Relaxed structures: La3Pt2NiIn3

One point defect at a time was put into La3Pt2NiIn3: In vacancy; Ni interstitial; In interstitial. The perfect cell has 27 atoms. Its lattice was held, and the atoms relaxed.

A neutral In vacancy in La3Pt2NiIn3 (P31m), 27-atom cell, relaxed in r2SCAN:
26
Lattice="3.8438 6.6577 -4.1238 3.8438 -6.6577 -4.1238 -7.6877 0 -4.1238" pbc="T T T"
In -1.796 0 -10.369
In 0.882 -1.581 -10.264
In 0.882 1.581 -10.264
La -1.623 -2.753 -8.264
Ni -0.052 0 -8.259
La 3.224 0 -8.292
La -1.623 2.753 -8.264
Pt -0.149 -4.317 -6.158
Pt -3.851 -2.227 -6.179
Pt 3.841 -2.245 -6.217
In 0.931 -1.553 -6.235
In -1.792 0 -6.15
In 0.931 1.553 -6.235
Pt -3.851 2.227 -6.179
Pt 3.841 2.245 -6.217
Pt -0.149 4.317 -6.158
La 2.235 -3.909 -4.153
Ni 0.182 0 -4.151
La 2.235 3.909 -4.153
La -1.6 -2.661 -4.06
Ni -7.516 0 -4.093
La -4.48 0 -4.084
La 3.214 0 -4.13
La -1.6 2.661 -4.06
In 0.909 -1.521 -2.059
In 0.909 1.521 -2.059

A neutral In vacancy in La3Pt2NiIn3 (P31m), 27-atom cell, relaxed in PBEsol:
26
Lattice="3.7909 6.566 -4.0917 3.7909 -6.566 -4.0917 -7.5818 0 -4.0917" pbc="T T T"
In -1.791 0 -10.274
In 0.874 -1.575 -10.177
In 0.874 1.575 -10.177
La -1.599 -2.715 -8.194
Ni -0.054 0 -8.192
La 3.179 0 -8.235
La -1.599 2.715 -8.194
Pt 3.794 -2.213 -6.171
In 0.93 -1.545 -6.193
In 0.93 1.545 -6.193
Pt 3.794 2.213 -6.171
Pt -0.132 -4.261 -6.107
Pt -3.8 -2.191 -6.13
In -1.791 0 -6.117
Pt -3.8 2.191 -6.13
Pt -0.132 4.261 -6.107
La 2.209 -3.868 -4.124
Ni -7.422 0 -4.054
Ni 0.162 0 -4.127
La 3.154 0 -4.102
La 2.209 3.868 -4.124
La -1.576 -2.611 -4.032
La -4.425 0 -4.041
La -1.576 2.611 -4.032
In 0.9 -1.513 -2.044
In 0.9 1.513 -2.044

A neutral In vacancy in La3Pt2NiIn3 (P31m), 27-atom cell, relaxed in r2SCAN+rVV10:
26
Lattice="3.8216 6.6192 -4.1078 3.8216 -6.6192 -4.1078 -7.6432 0 -4.1078" pbc="T T T"
In -1.788 0 -10.327
In 0.877 -1.575 -10.224
In 0.877 1.575 -10.224
La 3.207 0 -8.264
La -1.614 -2.737 -8.231
Ni -0.05 0 -8.225
La -1.614 2.737 -8.231
Pt -3.828 -2.215 -6.156
Pt 3.819 -2.229 -6.193
In 0.927 -1.545 -6.21
In 0.927 1.545 -6.21
Pt -3.828 2.215 -6.156
Pt 3.819 2.229 -6.193
Pt -0.146 -4.293 -6.133
In -1.786 0 -6.128
Pt -0.146 4.293 -6.133
La 2.223 -3.895 -4.143
Ni -7.48 0 -4.081
La -4.448 0 -4.061
Ni 0.166 0 -4.132
La 3.196 0 -4.116
La 2.223 3.895 -4.143
La -1.592 -2.638 -4.04
La -1.592 2.638 -4.04
In 0.909 -1.515 -2.053
In 0.909 1.515 -2.053

A neutral Ni interstitial in La3Pt2NiIn3 (P31m), 27-atom cell, relaxed in r2SCAN:
28
Lattice="3.8438 6.6577 -4.1238 3.8438 -6.6577 -4.1238 -7.6877 0 -4.1238" pbc="T T T"
In -1.821 -0.033 -10.302
In 0.97 1.518 -10.215
La -1.331 -2.709 -8.282
Ni 0.035 -0.012 -8.261
La -1.549 2.745 -8.261
Ni -3.441 -3.985 -8.25
La 3.179 -0.057 -8.235
Pt -3.74 2.203 -6.263
In -2.884 5.106 -6.302
Pt -0.013 -4.46 -6.208
Pt -3.855 -2.257 -6.207
In 0.944 -1.54 -6.161
In -1.777 -0.014 -6.179
In 0.933 1.55 -6.16
Pt 0.009 4.437 -6.208
Pt 3.84 -2.272 -6.146
Pt 3.771 2.173 -6.083
La -4.481 0.058 -4.167
Ni 3.814 -6.575 -4.133
La 1.861 -3.94 -4.079
La -1.653 -2.722 -4.118
La 3.243 -0.133 -4.095
Ni -0.006 -0.035 -4.101
La -1.55 2.794 -4.13
La 2.239 3.914 -4.117
In 0.976 1.518 -2.178
In -1.827 0.005 -2.076
In 0.883 -1.565 -1.973

A neutral Ni interstitial in La3Pt2NiIn3 (P31m), 27-atom cell, relaxed in PBEsol:
28
Lattice="3.7909 6.566 -4.0917 3.7909 -6.566 -4.0917 -7.5818 0 -4.0917" pbc="T T T"
In -1.81 -0.028 -10.219
In 0.964 1.505 -10.118
Ni -3.376 -3.937 -8.186
La -1.298 -2.659 -8.224
La 3.132 -0.055 -8.167
Ni 0.039 -0.023 -8.19
La -1.519 2.698 -8.196
In -2.834 5.027 -6.259
Pt -0.014 -4.39 -6.163
Pt -3.799 -2.227 -6.16
Pt -3.695 2.179 -6.224
Pt 0.01 4.378 -6.161
Pt 3.787 -2.242 -6.095
In 0.94 -1.537 -6.111
In -1.773 -0.02 -6.132
In 0.921 1.539 -6.108
Pt 3.721 2.145 -6.024
Ni 3.758 -6.485 -4.102
La -1.622 -2.68 -4.08
La 3.187 -0.132 -4.065
Ni -0.012 -0.048 -4.073
La -4.433 0.07 -4.137
La -1.531 2.75 -4.103
La 2.207 3.875 -4.086
La 1.829 -3.892 -4.043
In 0.971 1.507 -2.181
In -1.818 0.011 -2.062
In 0.88 -1.558 -1.955

A neutral Ni interstitial in La3Pt2NiIn3 (P31m), 27-atom cell, relaxed in r2SCAN+rVV10:
28
Lattice="3.8216 6.6192 -4.1078 3.8216 -6.6192 -4.1078 -7.6432 0 -4.1078" pbc="T T T"
In -1.811 -0.03 -10.26
In 0.965 1.51 -10.17
La -1.32 -2.689 -8.251
Ni -3.415 -3.967 -8.218
La 3.162 -0.055 -8.201
Ni 0.037 -0.014 -8.226
La -1.537 2.727 -8.229
In -2.865 5.076 -6.278
Pt -0.013 -4.432 -6.185
Pt -3.832 -2.245 -6.185
In -1.771 -0.015 -6.156
Pt -3.722 2.193 -6.241
Pt 0.009 4.413 -6.185
Pt 3.817 -2.26 -6.12
In 0.941 -1.535 -6.136
In 0.927 1.543 -6.135
Pt 3.749 2.161 -6.055
La -4.459 0.062 -4.152
Ni 3.789 -6.539 -4.117
La 1.85 -3.918 -4.063
La -1.64 -2.707 -4.101
La 3.222 -0.132 -4.08
Ni -0.006 -0.039 -4.087
La -1.543 2.777 -4.116
La 2.224 3.896 -4.1
In 0.971 1.51 -2.175
In -1.819 0.007 -2.07
In 0.879 -1.56 -1.965

A neutral In interstitial in La3Pt2NiIn3 (P31m), 27-atom cell, relaxed in r2SCAN:
28
Lattice="3.8438 6.6577 -4.1238 3.8438 -6.6577 -4.1238 -7.6877 0 -4.1238" pbc="T T T"
In 0.877 -1.505 -10.281
In -1.782 0.03 -10.281
In 1.068 1.897 -9.608
Ni -0.063 -0.062 -8.264
La 3.316 -0.053 -8.269
La -1.744 2.868 -8.269
La -1.603 -2.73 -8.213
In -3.244 -5.573 -7.958
In 0.909 1.621 -6.38
In 0.914 -1.462 -6.255
In -1.764 0.084 -6.255
Pt 3.875 2.149 -6.285
Pt -0.116 4.454 -6.285
Pt 3.782 -2.173 -6.192
Pt -3.813 2.212 -6.192
Pt 0.058 -4.347 -6.126
Pt -3.834 -2.1 -6.126
La 2.139 3.752 -4.288
Ni 0.034 0.106 -4.178
La 3.23 0.065 -4.182
La -1.599 2.853 -4.182
Ni 3.28 5.729 -4.218
La 2.075 -3.616 -4.137
La -4.209 0.013 -4.137
La -1.44 -2.448 -3.991
In 0.979 1.742 -2.322
In 1.028 -1.365 -2.071
In -1.736 0.231 -2.071

A neutral In interstitial in La3Pt2NiIn3 (P31m), 27-atom cell, relaxed in PBEsol:
28
Lattice="3.7909 6.566 -4.0917 3.7909 -6.566 -4.0917 -7.5818 0 -4.0917" pbc="T T T"
In 0.881 -1.492 -10.204
In -1.773 0.04 -10.204
In 1.055 1.873 -9.494
La -1.574 -2.68 -8.162
Ni -0.069 -0.074 -8.198
La 3.267 -0.058 -8.201
La -1.724 2.823 -8.201
In -3.172 -5.448 -7.874
In 0.901 1.607 -6.325
In 0.909 -1.46 -6.212
In -1.759 0.081 -6.212
Pt 3.816 2.146 -6.235
Pt -0.09 4.401 -6.235
Pt 0.042 -4.288 -6.095
Pt -3.775 -2.085 -6.095
Pt 3.741 -2.147 -6.144
Pt -3.769 2.189 -6.144
La 3.176 0.063 -4.154
La -1.573 2.805 -4.154
La 2.11 3.7 -4.246
Ni 3.249 5.675 -4.177
La 2.039 -3.577 -4.115
La -4.157 0 -4.115
Ni 0.029 0.095 -4.148
La -1.415 -2.406 -3.962
In 0.96 1.709 -2.305
In 1.018 -1.374 -2.053
In -1.739 0.218 -2.053

A neutral In interstitial in La3Pt2NiIn3 (P31m), 27-atom cell, relaxed in r2SCAN+rVV10:
28
Lattice="3.8216 6.6192 -4.1078 3.8216 -6.6192 -4.1078 -7.6432 0 -4.1078" pbc="T T T"
In 0.873 -1.5 -10.243
In -1.775 0.03 -10.243
In 1.064 1.889 -9.563
La -1.593 -2.712 -8.181
Ni -0.064 -0.064 -8.234
La 3.296 -0.056 -8.24
La -1.736 2.849 -8.24
In -3.225 -5.54 -7.916
In 0.904 1.612 -6.358
Pt 3.85 2.141 -6.263
Pt -0.111 4.428 -6.263
Pt 3.767 -2.162 -6.167
In 0.911 -1.455 -6.232
In -1.756 0.085 -6.232
Pt -3.796 2.204 -6.167
Pt 0.054 -4.322 -6.104
Pt -3.81 -2.091 -6.104
La 2.123 3.723 -4.268
Ni 0.037 0.111 -4.163
La 3.209 0.066 -4.167
La -1.587 2.835 -4.167
Ni 3.26 5.694 -4.205
La 2.065 -3.595 -4.121
La -4.186 0.014 -4.122
La -1.429 -2.429 -3.973
In 0.971 1.729 -2.303
In 1.024 -1.359 -2.063
In -1.729 0.231 -2.063
